Relaxed point defects in NaTaO3 (Pnma)

Each is one defect in a periodic cell, named by the atoms that it adds and removes. Nearby atoms may have rearranged, and its site needn't be the most stable one. Unless it was free, the lattice is the bulk crystal's, which may come from another functional.

O in place of one Na atom (Na15O49Ta16, charge -2, atomic moments summing to 0.9 μB), loosely relaxed in r2SCAN:
80
Lattice="0 0 10.9095 -5.5218 -7.7705 5.4547 5.5218 -7.7705 5.4547" pbc="T T T"
Na -0.285 -2.104 2.68
O 1.177 -3.743 3.877
O -1.588 -3.536 4.287
O -0.237 -5.789 5.211
Na 2.849 -5.837 5.396
Ta -0.047 -7.759 5.483
Ta 5.499 -7.746 5.48
Na -2.647 -5.86 5.505
Ta -0.027 -3.815 5.466
O 0.141 -1.924 5.845
O -3.942 -7.502 6.593
O 1.537 -7.426 6.64
O 1.606 -4.179 6.609
O -1.21 -7.684 7.021
O 4.258 -7.483 6.951
O -1.128 -3.893 7.07
O -2.709 -9.694 7.777
O 2.794 -9.694 7.771
Ta -2.751 -11.586 8.15
Na -0.188 -9.664 8.148
Na 0.008 -5.839 8.101
Ta 2.746 -7.755 8.166
Ta 2.756 -3.907 8.175
Na -0.147 -1.904 8.166
Ta -2.907 -7.731 8.257
O -2.393 -5.789 8.327
O 2.645 -5.811 8.602
O 1.158 -11.319 9.334
O -4.334 -8.726 9.334
O 1.152 -8.044 9.337
O -4.35 -6.754 9.348
O 1.172 -3.556 9.339
O 3.965 -8.061 9.695
O -1.614 -11.35 9.803
O -1.644 -8.021 9.783
O -1.606 -3.568 9.781
O -0.096 -13.574 10.49
O -0.088 -5.803 10.509
Ta -5.448 -7.742 10.767
Ta -0.029 -11.666 10.921
Na -2.886 -9.758 10.928
Na 2.632 -9.686 10.927
Ta -0.029 -7.773 10.912
Na 2.804 -5.855 10.921
Na -2.63 -5.8 10.852
Ta -0.027 -3.874 10.882
O 0.068 -9.689 11.312
O 0.078 -1.916 11.29
O 1.635 -11.906 12.001
O -3.942 -7.463 12.039
O 1.559 -7.457 12.045
O 1.614 -4.145 12.038
O 4.325 -7.733 12.441
O -1.175 -11.856 12.495
O -1.193 -7.442 12.481
O -1.153 -4.123 12.507
O -2.718 -9.692 13.255
O 2.596 -9.712 13.362
Ta 2.729 -11.691 13.608
Ta -2.789 -7.774 13.624
Ta 2.783 -7.76 13.602
Na -0.054 -9.713 13.723
Na 0.125 -5.827 13.681
O 2.881 -5.801 13.891
O -2.838 -5.806 14.051
O 1.198 -11.61 14.832
O -4.375 -8.007 14.773
O 1.155 -7.812 14.784
O -1.602 -11.321 15.227
O -1.603 -8.054 15.183
O 3.935 -8.058 15.189
Na 2.602 -9.699 16.31
O -0.41 -13.569 16.381
Ta -0.048 -11.69 16.36
Na -2.94 -9.662 16.351
O 0.214 -9.701 16.599
O 1.607 -11.964 17.512
O -1.071 -11.672 18.048
Na 0.004 -13.645 18.962
Ta 2.702 -11.663 19.085

O in place of one Ta atom (Na16O49Ta15, charge -1, atomic moments summing to 1.7 μB), loosely relaxed in r2SCAN:
80
Lattice="0 0 10.9095 -5.5218 -7.7705 5.4547 5.5218 -7.7705 5.4547" pbc="T T T"
Na -0.174 -1.85 2.718
O 1.163 -3.589 3.856
O -1.59 -3.64 4.293
O -0.109 -5.826 5.084
Na -2.469 -5.651 5.425
Na 3.131 -6.057 5.522
Ta 0.053 -3.881 5.457
O 0.11 -1.947 5.822
O -3.952 -7.035 6.361
O 1.608 -4.206 6.58
O 1.489 -7.535 6.662
O -1.302 -7.501 6.977
O -1.181 -4.147 7.008
O 4.221 -7.303 7.22
O -2.782 -9.704 7.745
O 2.871 -9.738 7.799
Na 0.131 -5.796 8.085
Na -0.153 -9.827 8.154
Ta -2.746 -3.881 8.199
Ta -2.702 -7.814 8.317
Ta 2.627 -7.843 8.304
Na -0.277 -1.902 8.395
O -2.837 -5.852 8.564
O 2.655 -5.9 8.587
O -4.45 -7.993 9.208
O 1.162 -11.423 9.347
O 1.035 -8.226 9.325
O 1.189 -3.649 9.3
O -1.552 -11.419 9.741
O -1.598 -3.614 9.741
O -1.661 -8.166 9.782
O 3.845 -8.105 9.835
O -0.148 -5.884 10.387
O 0.078 -13.725 10.472
Na -2.918 -9.781 10.902
Na 2.648 -9.752 10.932
Ta 5.514 -7.766 10.917
Ta 0.029 -3.821 10.949
Ta 0.024 -11.532 10.971
Ta 0.045 -7.654 10.989
Na -2.569 -5.784 10.958
Na 2.984 -5.83 10.957
O 0.431 -14.904 11.089
O 0.061 -9.729 11.379
O 0.067 -2.082 11.403
O -3.883 -7.497 11.93
O 1.614 -7.443 11.981
O 1.597 -11.936 12.051
O 1.597 -4.292 12.057
O -1.164 -12.09 12.44
O -1.137 -7.477 12.459
O 4.366 -7.495 12.48
O -1.214 -4.29 12.461
O -2.549 -9.791 13.159
O 2.789 -9.728 13.234
Na 0.212 -13.603 13.636
Ta -2.736 -11.646 13.635
Ta -2.826 -7.813 13.645
Na 0.17 -5.858 13.644
Ta -2.739 -3.934 13.641
Ta 2.755 -3.918 13.616
Na -0.16 -9.662 13.722
Ta 2.815 -7.789 13.739
O -2.88 -5.859 14.019
O 2.682 -5.814 14.035
O -4.322 -8.237 14.538
O 1.079 -7.986 14.731
O 1.145 -11.411 14.76
O -1.594 -11.399 15.197
O -1.608 -8.082 15.188
O 3.795 -8.068 15.206
O -0.118 -13.601 15.981
Na -3.208 -9.46 16.29
Ta -0.014 -7.778 16.339
Ta 0.017 -11.651 16.357
Na 2.873 -9.668 16.435
O 0.079 -9.723 16.715
O 1.579 -11.943 17.513
O -1.171 -11.919 17.939
Na 0.152 -13.699 19.086

O in place of one Ta atom (Na16O49Ta15, charge -3), loosely relaxed in r2SCAN:
80
Lattice="0 0 10.9095 -5.5218 -7.7705 5.4547 5.5218 -7.7705 5.4547" pbc="T T T"
O -0.045 -0.17 1.292
Na -0.053 -2.032 2.631
Ta -2.735 -3.883 2.726
O 1.172 -3.62 3.842
O -1.527 -3.541 4.259
O -0.08 -5.826 5.065
Na -3.355 -6.146 5.262
Na 3.312 -6.132 5.465
Ta 0.011 -3.881 5.452
Ta -0.024 -0.033 5.466
O 0.103 -1.964 5.892
O 1.653 -4.194 6.511
O 1.574 -7.52 6.589
O -1.309 -7.535 6.945
O -4.284 -7.294 6.903
O -1.137 -4.202 7.017
O 4.434 -7.054 7.282
O -2.804 -9.716 7.68
O 3.058 -9.654 7.688
Na 0.159 -5.848 8.063
Ta -2.716 -3.871 8.127
Ta 2.743 -3.905 8.135
Na -0.215 -9.71 8.195
Ta 2.714 -7.813 8.206
Ta -2.759 -7.793 8.282
O 2.668 -5.846 8.532
O -2.827 -5.859 8.579
Na -0.216 -1.729 8.844
O 1.165 -3.69 9.202
O 1.273 -11.183 9.294
O 1.181 -8.129 9.264
O -4.349 -8.176 9.399
O -1.577 -11.198 9.668
O -1.609 -8.147 9.729
O -1.606 -3.642 9.726
O 3.89 -8.073 9.816
O -0.055 -13.376 10.313
O -0.089 -5.921 10.31
Ta -0.012 -11.655 10.855
Na -2.934 -9.738 10.877
Na 2.566 -9.739 10.884
Na 2.972 -5.853 10.9
Na -2.559 -5.778 10.946
Ta 0.036 -3.95 10.911
Ta 0.053 -7.735 10.988
O 0.272 -2.197 11.183
O 0.134 -9.642 11.307
O 1.62 -11.944 12.023
O -3.91 -7.439 11.991
O 1.627 -7.418 11.991
O 1.622 -4.371 12.055
O -1.143 -11.881 12.448
O -1.132 -7.384 12.432
O -1.159 -4.25 12.443
O 4.373 -7.513 12.513
O -2.638 -9.719 13.183
O 2.807 -9.735 13.203
Na -0.166 -9.741 13.627
Ta -2.817 -7.804 13.596
Na 0.182 -5.844 13.627
Ta 2.761 -3.891 13.61
Na 0.265 -13.353 13.66
Ta 2.801 -7.772 13.727
O -2.822 -5.767 13.977
O 2.744 -5.813 14.076
O -4.226 -7.963 14.713
O 1.057 -8.011 14.688
O 1.167 -11.412 14.756
O -1.592 -11.381 15.186
O -1.57 -8.061 15.152
O 3.714 -8.144 15.234
O -0.086 -13.61 15.983
Ta 0.001 -11.642 16.344
Na 2.651 -9.788 16.346
Na -3.095 -9.49 16.264
Ta -0.031 -7.749 16.3
O 0.089 -9.71 16.71
O 1.62 -11.865 17.482
O -1.143 -11.939 17.931
Na 0.154 -13.746 19.073

O in place of one Ta atom (Na16O49Ta15, charge -5), loosely relaxed in r2SCAN:
80
Lattice="0 0 10.9095 -5.5218 -7.7705 5.4547 5.5218 -7.7705 5.4547" pbc="T T T"
Na -0.295 -1.651 2.742
O 1.183 -3.598 3.861
O -1.564 -3.543 4.285
O -0.101 -5.804 5.055
Na -3.116 -5.889 5.3
Ta -0.013 -3.876 5.439
Na 3.446 -6.248 5.497
O 0.109 -1.928 5.865
O 1.625 -7.472 6.526
O 1.602 -4.121 6.582
O -3.774 -7.423 6.678
O -1.132 -4.167 7.035
O -1.048 -7.517 7.106
O 4.322 -7.302 7.329
O -2.595 -9.751 7.763
O 2.867 -9.687 7.751
Ta -2.783 -7.792 8.129
Ta 2.762 -7.727 8.116
Na -0.176 -9.67 8.218
Na 0.116 -5.818 8.209
Ta -2.742 -3.901 8.188
Ta 2.736 -3.871 8.163
Na -0.238 -1.821 8.365
O -2.812 -5.831 8.622
O 2.507 -5.758 8.61
O 1.23 -11.234 9.348
O -4.344 -8.105 9.33
O 1.16 -8.072 9.347
O 1.179 -3.455 9.335
O -1.59 -11.266 9.763
O -1.576 -8.073 9.82
O 3.894 -8.07 9.835
O -1.583 -3.706 9.763
O 0.032 -13.41 10.463
O 0.018 -5.84 10.515
Na -2.949 -9.691 10.827
Ta -0.04 -11.648 10.879
Na 2.523 -9.695 10.868
Ta -0.013 -7.765 10.898
Ta 5.505 -7.762 10.891
Na 2.892 -5.939 10.871
Na -2.488 -5.772 10.936
Ta 0.046 -3.826 10.953
O 0.149 -9.659 11.388
O 0.497 -2.346 11.847
O -3.85 -7.414 11.908
O 1.617 -11.919 12.094
O 1.662 -7.483 12.055
O 1.679 -4.492 12.111
O -1.162 -11.945 12.527
O 4.395 -7.46 12.479
O -1.08 -7.395 12.499
O -1.232 -4.269 12.453
O -2.575 -9.698 13.167
O 2.873 -9.726 13.228
Na 0.328 -13.648 13.362
Ta -2.803 -7.761 13.557
Ta 2.737 -7.754 13.635
Na 0.172 -5.82 13.585
Ta 2.744 -3.904 13.592
Na -0.172 -9.71 13.651
O -2.869 -5.772 13.985
O 2.78 -5.834 14.137
O -4.322 -8.013 14.492
O 1.091 -8.027 14.728
O 1.182 -11.341 14.795
O 3.816 -8.117 15.142
O -1.605 -11.353 15.222
O -1.63 -7.999 15.233
O -0.095 -13.584 15.906
O 4.632 -8.986 16.004
Na -3.454 -9.164 16.218
Ta -0.044 -11.657 16.345
Na 2.548 -9.769 16.325
Ta -0.052 -7.752 16.349
O 0.086 -9.701 16.721
O 1.591 -11.884 17.481
O -1.103 -11.978 17.972
Ta 2.751 -11.63 19.053
Na 0.12 -13.789 19.208

O in place of one Ta atom (Na16O49Ta15, charge -2, atomic moments summing to 0.9 μB), loosely relaxed in r2SCAN:
80
Lattice="0 0 10.9095 -5.5218 -7.7705 5.4547 5.5218 -7.7705 5.4547" pbc="T T T"
Na -0.213 -1.798 2.688
O 1.151 -3.583 3.85
O -1.601 -3.641 4.311
O -0.11 -5.825 5.072
Na -2.489 -5.666 5.411
Na 3.181 -6.109 5.531
Ta 0.045 -3.882 5.455
O 0.102 -1.947 5.832
O -3.95 -7.076 6.357
O 1.503 -7.506 6.638
O 1.599 -4.203 6.58
O -1.299 -7.496 6.972
O -1.182 -4.162 7.016
O 4.226 -7.45 7.234
O -2.777 -9.708 7.733
O 2.794 -9.765 7.864
Na 0.147 -5.829 8.089
Na -0.089 -9.812 8.165
Ta 2.755 -7.748 8.237
Ta -2.749 -3.88 8.201
Ta 2.751 -3.892 8.209
Ta -2.709 -7.816 8.306
Na -0.271 -1.876 8.399
O -2.838 -5.852 8.575
O 2.532 -5.827 8.665
O -4.445 -8.003 9.211
O 1.05 -8.204 9.333
O 1.154 -3.566 9.297
O 1.136 -11.484 9.359
O -1.568 -11.419 9.75
O -1.618 -3.599 9.749
O -1.662 -8.171 9.769
O 3.861 -8.076 9.856
O -0.162 -5.862 10.383
O 0.081 -13.753 10.5
Na -2.919 -9.776 10.914
Na 2.609 -9.718 10.875
Ta 5.519 -7.766 10.922
Ta 0.083 -7.654 10.93
Ta 0.03 -3.812 10.945
Ta 0.009 -11.55 10.987
Na -2.547 -5.801 10.983
Na 2.989 -5.827 10.963
O 0.414 -14.93 11.116
O 0.068 -9.744 11.379
O 0.067 -2.077 11.404
O -3.87 -7.5 11.918
O 1.625 -7.424 11.979
O 1.588 -11.953 12.061
O 1.596 -4.293 12.053
O -1.13 -7.5 12.428
O -1.186 -12.106 12.453
O 4.376 -7.479 12.486
O -1.218 -4.27 12.462
O -2.55 -9.792 13.163
O 2.786 -9.73 13.2
Na 0.16 -13.665 13.605
Ta -2.799 -7.817 13.63
Na 0.143 -5.866 13.625
Ta -2.749 -3.912 13.645
Ta 2.756 -3.914 13.619
Na -0.185 -9.665 13.711
Ta 2.807 -7.794 13.719
O -2.852 -5.863 14.002
O 2.672 -5.814 14.037
O -4.312 -8.204 14.526
O 1.131 -11.403 14.749
O 1.084 -7.993 14.723
O -1.605 -11.402 15.211
O -1.593 -8.087 15.185
O 3.816 -8.073 15.171
O -0.11 -13.598 15.971
Na -3.224 -9.435 16.279
Ta -0.002 -7.779 16.339
Ta 0.022 -11.651 16.353
Na 3.008 -9.605 16.515
O 0.085 -9.722 16.723
O 1.57 -11.956 17.511
O -1.17 -11.922 17.944
Na 0.188 -13.724 19.109

O in place of one Ta atom (Na16O49Ta15, charge -4, atomic moments summing to 0.9 μB), loosely relaxed in r2SCAN:
80
Lattice="0 0 10.9095 -5.5218 -7.7705 5.4547 5.5218 -7.7705 5.4547" pbc="T T T"
Na -0.189 -1.701 2.655
O 1.174 -3.58 3.864
O -1.58 -3.6 4.324
O -0.087 -5.815 5.086
Na -3.089 -5.882 5.31
Ta -0.013 -3.882 5.448
Ta -0.03 -7.763 5.465
Na 3.246 -5.958 5.623
O 0.12 -1.933 5.85
O 1.618 -7.504 6.555
O 1.637 -4.16 6.562
O -3.757 -7.441 6.667
O -1.042 -7.53 7.117
O -1.092 -4.11 7.091
O 4.328 -7.412 7.227
O -2.649 -9.745 7.742
O 2.894 -9.726 7.764
Ta -2.775 -7.786 8.124
Ta 2.808 -7.759 8.12
Na -0.148 -9.688 8.193
Na 0.176 -5.822 8.185
Ta -2.737 -3.908 8.217
Ta 2.75 -3.88 8.168
Na -0.12 -1.92 8.236
O -2.772 -5.815 8.633
O 2.587 -5.797 8.573
O -4.343 -8.075 9.326
O 1.174 -3.576 9.309
O 1.235 -11.244 9.354
O 1.167 -8.1 9.359
O -1.584 -11.268 9.773
O -1.594 -8.155 9.817
O 3.909 -8.083 9.825
O -1.587 -3.638 9.827
O -0.046 -5.881 10.48
O 0.069 -13.389 10.585
Na 2.889 -5.856 10.839
Ta -0.022 -11.61 10.89
Na -2.98 -9.712 10.854
Na 2.55 -9.719 10.851
Ta -0.054 -7.79 10.86
Ta 5.514 -7.763 10.882
Na -2.52 -5.799 10.971
Ta 0.026 -3.861 10.952
O 0.215 -9.648 11.44
O 0.272 -2.181 11.526
O -3.875 -7.448 11.949
O 1.653 -7.388 12.036
O 1.679 -11.861 12.111
O 1.657 -4.364 12.097
O -1.13 -11.92 12.547
O 4.382 -7.477 12.478
O -1.088 -7.441 12.5
O -1.182 -4.28 12.51
Na 0.303 -13.697 13.226
O -2.602 -9.724 13.179
O 2.924 -9.656 13.338
Ta 2.685 -7.732 13.54
Ta -2.811 -7.78 13.591
Na 0.135 -5.842 13.618
Ta 2.751 -3.896 13.613
Na -0.203 -9.7 13.695
O -2.885 -5.803 13.987
O 2.734 -5.814 14.101
O -4.288 -8.097 14.585
O 1.193 -11.339 14.811
O 1.164 -8.045 14.757
O -1.616 -11.359 15.248
O -1.58 -8.016 15.22
O 3.922 -7.655 15.219
O 4.295 -8.911 15.579
O -0.099 -13.589 15.91
Na -3.279 -9.305 16.284
Ta -0.044 -11.678 16.357
Na 2.45 -9.815 16.4
O 0.08 -9.714 16.727
O 1.609 -11.893 17.482
O -1.107 -11.969 17.984
Ta 2.754 -11.654 19.065
Na 0.053 -13.917 19.36

Na in place of one O atom (Na17O47Ta16, charge +1), loosely relaxed in r2SCAN:
80
Lattice="0 0 10.9095 -5.5218 -7.7705 5.4547 5.5218 -7.7705 5.4547" pbc="T T T"
Ta 2.723 -3.884 2.769
Na -0.241 -1.929 2.776
O 1.135 -3.552 3.854
O -1.627 -3.623 4.337
O 0.011 -5.823 5.106
Na -2.606 -5.816 5.519
Na 2.904 -5.809 5.455
Ta -0.049 -3.848 5.46
O 0.062 -1.921 5.823
O 1.634 -7.571 6.567
O -3.93 -7.508 6.563
O 1.641 -4.076 6.56
O 4.375 -7.523 7.053
O -1.137 -7.425 7.051
O -1.123 -4.215 7.068
Na 0.662 -5.82 7.492
O -2.5 -9.719 7.825
O 2.844 -9.73 7.834
Ta -2.898 -7.846 8.115
Ta 2.721 -11.666 8.194
Na -0.14 -9.694 8.211
Ta 2.757 -7.797 8.187
Na -0.146 -1.95 8.189
O 2.695 -5.826 8.496
Na -1.04 -5.835 8.794
O 1.14 -11.381 9.336
O -4.366 -7.971 9.308
O 1.164 -8.025 9.328
O 1.146 -3.63 9.32
O -1.64 -11.418 9.807
O 3.924 -8.044 9.767
O -1.611 -7.878 9.759
O -1.639 -3.783 9.756
O -0.121 -13.618 10.53
O 0.036 -5.823 10.652
Na 2.564 -9.678 10.836
Ta -0.03 -11.672 10.921
Na -2.925 -9.702 10.914
Ta -0.051 -7.793 10.925
Na 2.778 -5.828 10.889
Ta -0.004 -3.876 10.949
Ta 5.457 -7.743 10.971
Na -2.722 -5.828 11.041
O 0.016 -9.718 11.258
O 0.033 -1.951 11.285
O 1.586 -11.945 12.048
O 1.602 -7.56 12.054
O -3.943 -7.496 12.069
O 1.61 -4.087 12.059
O -1.141 -11.918 12.527
O -1.175 -7.497 12.521
O 4.362 -7.469 12.519
O -1.186 -4.164 12.51
O 2.941 -9.709 13.171
O -2.67 -9.698 13.273
Ta -2.763 -11.622 13.642
Ta 2.659 -11.553 13.624
Ta -2.8 -7.763 13.648
Ta 2.692 -7.757 13.633
Na 0.071 -5.821 13.648
Na 0.031 -13.603 13.662
Na -0.229 -9.713 13.675
O -2.862 -5.832 14.033
O 2.667 -5.834 14.009
O 1.156 -11.434 14.775
O -4.377 -8.074 14.788
O 1.143 -8.105 14.768
O -1.617 -11.368 15.237
O 3.889 -8.083 15.222
O -1.614 -8.035 15.235
O -0.118 -13.594 16
Na -2.947 -9.729 16.316
Ta 5.444 -7.777 16.331
Ta -0.072 -11.676 16.429
Na 2.569 -9.724 16.394
Ta -0.05 -7.799 16.368
O 0.052 -9.727 16.744
O 1.577 -11.923 17.521
O -1.171 -11.966 17.969
Na 0.113 -13.589 19.099

Na in place of one O atom (Na17O47Ta16, charge +3), loosely relaxed in r2SCAN:
80
Lattice="0 0 10.9095 -5.5218 -7.7705 5.4547 5.5218 -7.7705 5.4547" pbc="T T T"
Na -0.24 -1.951 2.767
O 1.165 -3.545 3.883
O -1.604 -3.615 4.325
O -0.017 -5.827 5.129
Ta -0.007 -3.843 5.413
Ta 5.483 -7.762 5.453
Na -2.606 -5.823 5.482
Na 2.923 -5.822 5.574
O 0.006 -1.922 5.851
O 1.572 -7.58 6.609
O 1.579 -4.072 6.598
O -3.979 -7.39 6.702
O 4.311 -7.512 7.012
O -1.247 -7.364 7.076
O -1.243 -4.286 7.077
Na 0.61 -5.82 7.513
O -2.64 -9.807 7.621
O 2.819 -9.725 7.852
Ta -2.803 -8.065 8.077
Ta 2.74 -11.66 8.208
Na 0.003 -9.766 8.201
Ta 2.752 -7.79 8.195
Na 0.011 -1.884 8.191
O 2.662 -5.828 8.5
Na -1.106 -5.828 8.804
O -4.292 -8.018 9.345
O 1.19 -11.386 9.407
O 1.166 -8.047 9.367
O 1.151 -3.614 9.359
O -1.589 -11.321 9.725
O 3.951 -8.024 9.737
O -1.647 -7.855 9.693
O -1.668 -3.832 9.706
O -0.151 -13.601 10.52
O -0.01 -5.833 10.626
Na 2.582 -9.653 10.739
Ta -0.037 -11.666 10.909
Ta -0.006 -7.779 10.942
Ta 5.502 -7.748 10.922
Na 2.823 -5.827 10.871
Ta -0.001 -3.878 10.947
Na -2.897 -9.715 10.958
Na -2.666 -5.826 11.218
O 0.041 -9.711 11.294
O 0.042 -1.952 11.306
O 1.55 -12.022 12.146
O -4.008 -7.502 12.139
O 1.535 -7.471 12.128
O 1.542 -4.204 12.116
O -1.208 -11.919 12.472
O -1.233 -7.502 12.47
O 4.291 -7.378 12.462
O -1.23 -4.161 12.476
O 2.881 -9.62 13.076
O -2.706 -9.703 13.306
Ta 2.72 -11.361 13.536
Na -0.004 -13.601 13.59
Ta -2.769 -11.633 13.65
Ta 2.762 -7.671 13.649
Na 0.045 -5.83 13.617
Na -0.235 -9.696 13.671
Ta -2.782 -7.763 13.665
Ta 2.763 -3.983 13.651
O -2.837 -5.829 14.026
O 2.626 -5.828 14.172
O 1.215 -11.395 14.79
O 1.18 -8.112 14.807
O -4.317 -8.056 14.877
O -1.588 -11.401 15.206
O 3.951 -8.111 15.17
O -1.584 -8.043 15.219
O -0.028 -13.596 15.944
Na -2.937 -9.767 16.192
Ta -0.006 -7.809 16.326
Ta -0.019 -11.674 16.376
Na 2.623 -9.715 16.414
O 0.002 -9.729 16.766
O 1.527 -11.918 17.577
O -1.226 -12.042 17.924
Na 0.183 -13.595 19.064

Na in place of one O atom (Na17O47Ta16, charge +2, atomic moments summing to 0.4 μB), loosely relaxed in r2SCAN:
80
Lattice="0 0 10.9095 -5.5218 -7.7705 5.4547 5.5218 -7.7705 5.4547" pbc="T T T"
Ta 2.724 -3.922 2.764
Na -0.247 -1.935 2.765
O 1.141 -3.56 3.854
O -1.621 -3.631 4.337
O 0.008 -5.825 5.116
Na -2.621 -5.824 5.484
Na 2.905 -5.812 5.483
Ta -0.045 -3.854 5.451
O 0.042 -1.928 5.828
O 1.621 -7.578 6.575
O -3.934 -7.48 6.596
O 1.625 -4.07 6.567
O 4.367 -7.526 7.049
O -1.162 -7.392 7.067
O -1.16 -4.251 7.07
Na 0.66 -5.821 7.496
O -2.549 -9.737 7.767
O 2.839 -9.728 7.847
Ta -2.854 -7.916 8.113
Ta 2.726 -11.665 8.193
Na -0.108 -9.721 8.215
Ta 2.755 -7.795 8.186
Na -0.103 -1.93 8.194
O 2.696 -5.826 8.491
Na -1.038 -5.826 8.805
O 1.151 -11.389 9.349
O -4.341 -7.986 9.319
O 1.161 -8.021 9.336
O 1.146 -3.635 9.327
O -1.622 -7.848 9.742
O -1.64 -3.811 9.741
O -1.632 -11.388 9.782
O 3.931 -8.034 9.762
O -0.133 -13.609 10.53
O 0.036 -5.827 10.664
Na 2.565 -9.672 10.808
Ta -0.037 -11.674 10.911
Na -2.926 -9.704 10.937
Ta -0.031 -7.786 10.935
Na 2.778 -5.828 10.877
Ta 5.461 -7.747 10.96
Ta -0.004 -3.876 10.95
Na -2.715 -5.823 11.089
O 0.027 -9.717 11.255
O 0.041 -1.95 11.279
O 1.582 -11.959 12.061
O 1.594 -7.553 12.073
O -3.955 -7.51 12.078
O 1.604 -4.106 12.07
O -1.154 -11.909 12.511
O -1.182 -7.509 12.511
O 4.345 -7.449 12.51
O -1.19 -4.155 12.503
O 2.925 -9.691 13.165
O -2.678 -9.7 13.291
Na 0.014 -13.602 13.643
Ta -2.765 -11.626 13.642
Ta 2.682 -11.494 13.594
Ta -2.797 -7.764 13.649
Ta 2.708 -7.73 13.65
Na 0.046 -5.827 13.644
Na -0.238 -9.708 13.668
O -2.854 -5.83 14.012
O 2.647 -5.832 14.049
O 1.174 -11.422 14.776
O -4.363 -8.059 14.808
O 1.152 -8.1 14.775
O -1.608 -11.38 15.23
O 3.902 -8.083 15.214
O -1.609 -8.025 15.239
O -0.081 -13.595 15.99
Na -2.954 -9.741 16.279
Ta 5.457 -7.77 16.343
Ta -0.065 -11.675 16.417
Na 2.578 -9.728 16.407
Ta -0.044 -7.799 16.362
O 0.034 -9.722 16.752
O 1.569 -11.905 17.526
O -1.182 -11.984 17.964
Na 0.134 -13.592 19.098

Na in place of one Ta atom (Na17O48Ta15, charge -4), loosely relaxed in r2SCAN:
80
Lattice="0 0 10.9095 -5.5218 -7.7705 5.4547 5.5218 -7.7705 5.4547" pbc="T T T"
Na -0.165 -1.814 2.71
O 1.141 -3.584 3.852
O -1.592 -3.605 4.321
O -0.1 -5.823 5.07
Na -2.693 -5.83 5.427
Na 3.157 -6.05 5.495
Ta 0.013 -3.884 5.457
Ta -0.002 -0.003 5.454
O 0.111 -1.949 5.877
O 1.617 -7.506 6.566
O -3.738 -7.387 6.645
O 1.62 -4.188 6.571
O -1.15 -4.182 7.041
O -1.064 -7.514 7.095
O 4.322 -7.364 7.236
O -2.689 -9.73 7.748
O 2.89 -9.726 7.778
Ta -2.772 -7.76 8.135
Na -0.184 -9.658 8.245
Ta 2.809 -7.752 8.162
Na 0.17 -5.853 8.201
Ta -2.761 -3.888 8.181
Ta 2.759 -3.888 8.18
Na -0.262 -1.896 8.341
O -2.807 -5.808 8.646
O 2.585 -5.804 8.625
O 1.207 -11.272 9.334
O -4.362 -8.072 9.331
O 1.157 -8.081 9.335
O 1.158 -3.57 9.299
O -1.596 -3.565 9.749
O -1.624 -11.261 9.756
O -1.584 -8.096 9.776
O 3.904 -8.099 9.828
O -0.128 -13.435 10.373
O -0.101 -5.848 10.481
Na 2.503 -9.692 10.85
Ta -0.02 -11.698 10.882
Na -2.891 -9.658 10.878
Ta 0 -7.773 10.908
Na 2.886 -5.891 10.937
Ta 0.019 -3.847 10.935
Na 0 -0.005 10.908
Na -2.504 -5.851 10.968
O 0.104 -9.698 11.336
O 0.136 -2.111 11.447
O 1.584 -7.451 12.042
O -3.904 -7.446 11.988
O 1.597 -11.979 12.071
O 1.626 -4.286 12.062
O -1.157 -11.975 12.519
O -1.158 -7.464 12.483
O 4.364 -7.474 12.488
O -1.205 -4.272 12.484
O -2.583 -9.741 13.19
O 2.809 -9.737 13.173
Na 0.263 -13.651 13.477
Na -0.17 -9.694 13.614
Na 0.182 -5.889 13.571
Ta -2.762 -3.888 13.635
Ta 2.76 -3.888 13.635
Ta -2.811 -7.796 13.652
Ta 2.771 -7.786 13.682
O -2.89 -5.818 14.036
O 2.69 -5.815 14.069
O -4.321 -8.181 14.58
O 1.064 -8.032 14.722
O 1.153 -11.362 14.778
O -1.619 -11.354 15.246
O 3.736 -8.159 15.176
O -1.617 -8.037 15.251
O -0.112 -13.596 15.94
Na -3.154 -9.501 16.317
Ta -0.017 -11.662 16.358
Na 2.675 -9.719 16.384
Ta -0.001 -7.772 16.362
O 0.1 -9.722 16.746
O 1.592 -11.938 17.496
O -1.139 -11.961 17.966
Na 0.165 -13.73 19.108
